Relaxed surfaces of Y3AlO6 (Cmc21)

Miller indices refer to the conventional cell with roughly a = 8.8 Å, b = 11.1 Å, c = 5.4 Å. A slab's termination, or an adsorbate's site, needn't be the most stable one. Unless it was free, the lattice is the bulk crystal's, which may come from another functional.

A (110) slab (4 Al, 24 O and 12 Y atoms), relaxed in r2SCAN with the first 16 atoms held:
40
Lattice="5.3543 0 0 0 7.069 0 0 0 28.4619" pbc="T T F"
O 4.362 1.731 11.782
O 1.685 2.004 11.999
Y 2.912 0.144 12.172
O 1.791 5.224 12.759
Al 0.038 5.39 12.891
O 4.514 3.964 13.48
Y 0.235 1.975 13.633
O 4.72 6.678 13.919
O 2.043 0.391 14.543
Y 2.912 5.094 14.829
O 1.837 3.105 14.982
Al 2.715 1.679 15.571
O 4.469 1.845 15.703
Y 0.235 6.925 16.289
O 4.362 5.065 16.463
O 1.685 5.338 16.68
O 2.055 5.641 7.876
O 1.922 1.588 8.1
Y 2.722 3.566 8.089
Al 2.675 0.075 8.616
O 4.403 0.193 8.911
O 4.383 3.555 9.357
Y 0.267 5.488 9.471
O 1.644 3.743 9.898
Y 0.442 1.804 10.003
O 1.789 6.975 10.21
O 4.492 5.612 11.395
Y 3.146 3.622 11.525
Y 0.469 3.447 16.936
O 1.814 1.457 17.067
O 4.466 0.094 18.252
Y 3.119 5.265 18.459
O 4.321 3.326 18.564
Y 2.944 1.581 18.991
O 1.706 3.514 19.104
O 1.725 6.876 19.551
Al 5.352 6.994 19.846
Y 0.045 3.503 20.373
O 4.599 5.481 20.362
O 4.732 1.428 20.586

A (221) slab (8 Al, 48 O and 24 Y atoms), relaxed in r2SCAN with the first 35 atoms held:
80
Lattice="7.069 0 0 1.569 12.7352 0 0 0 26.3105" pbc="T T F"
Al 1.679 0.757 11
O 4.674 12.435 11.02
O 5.065 2.625 11.142
Y 1.713 7.316 11.066
Y 3.544 10.358 11.287
Y 3.427 4.13 11.512
O 1.96 12.371 11.501
Y 5.094 0.521 11.731
O 1.845 2.303 11.838
Y 5.211 7.151 11.765
Al 6.959 9.791 11.804
Y 6.925 3.562 11.951
O 1.422 5.344 12.144
O 3.3 8.324 12.18
O 5.338 4.994 12.408
O 7.216 8.229 12.608
O 6.793 11.194 12.865
O 3.573 10.693 13.446
O 6.678 1.549 13.474
O 3.964 1.138 13.732
O 3.105 4.202 13.918
Al 1.679 5.259 13.898
O 5.065 7.127 14.04
Y 1.713 11.818 13.964
Y 1.975 2.125 14.185
O 7.46 4.138 14.399
Y 3.427 8.633 14.41
Y 5.094 5.023 14.629
Al 5.39 1.558 14.702
O 1.845 6.805 14.736
Y 5.211 11.654 14.663
Y 6.925 8.065 14.849
O 1.422 9.847 15.042
O 1.731 0.091 15.077
O 5.338 9.496 15.306
O 3.585 1.596 7.679
O 1.478 5.05 7.784
O 5.475 4.864 7.969
O 4.713 8.048 7.954
O 6.747 10.843 8.177
Y 1.837 2.821 8.284
Y 3.545 5.878 8.337
Al 3.347 8.997 8.293
O 1.941 8.073 8.533
Al 7.035 5.223 8.733
O 3.42 10.657 8.746
Y 5.116 12.391 8.651
Y 6.688 8.753 8.804
Y 5.162 2.716 8.927
O 1.376 0.787 9.212
Y 8.463 11.734 9.24
O 3.335 3.791 9.322
O 5.388 0.5 9.496
O 7.193 3.621 9.591
O 6.89 6.676 9.796
O 3.57 6.238 10.425
O 8.271 9.83 10.57
O 5.566 9.377 10.717
O 7.183 12.702 15.415
O 5.22 2.945 15.721
O 2.016 2.483 16.266
O 6.637 6.09 16.278
O 3.905 5.657 16.442
O 3.072 8.753 16.773
Al 1.637 9.812 16.822
Y 7.195 3.544 17.1
Y 1.959 6.639 17.072
O 7.413 8.65 17.135
O 5.129 11.555 17.063
Y 1.854 0.434 17.33
Y 3.61 3.468 17.532
Al 5.324 6.028 17.538
Y 5.174 9.3 17.488
O 1.711 11.365 17.594
Y 5.428 0.092 17.662
O 7.044 1.498 17.86
O 1.786 4.715 17.952
O 3.7 1.371 18.187
O 5.505 4.421 18.219
O 4.963 7.436 18.423
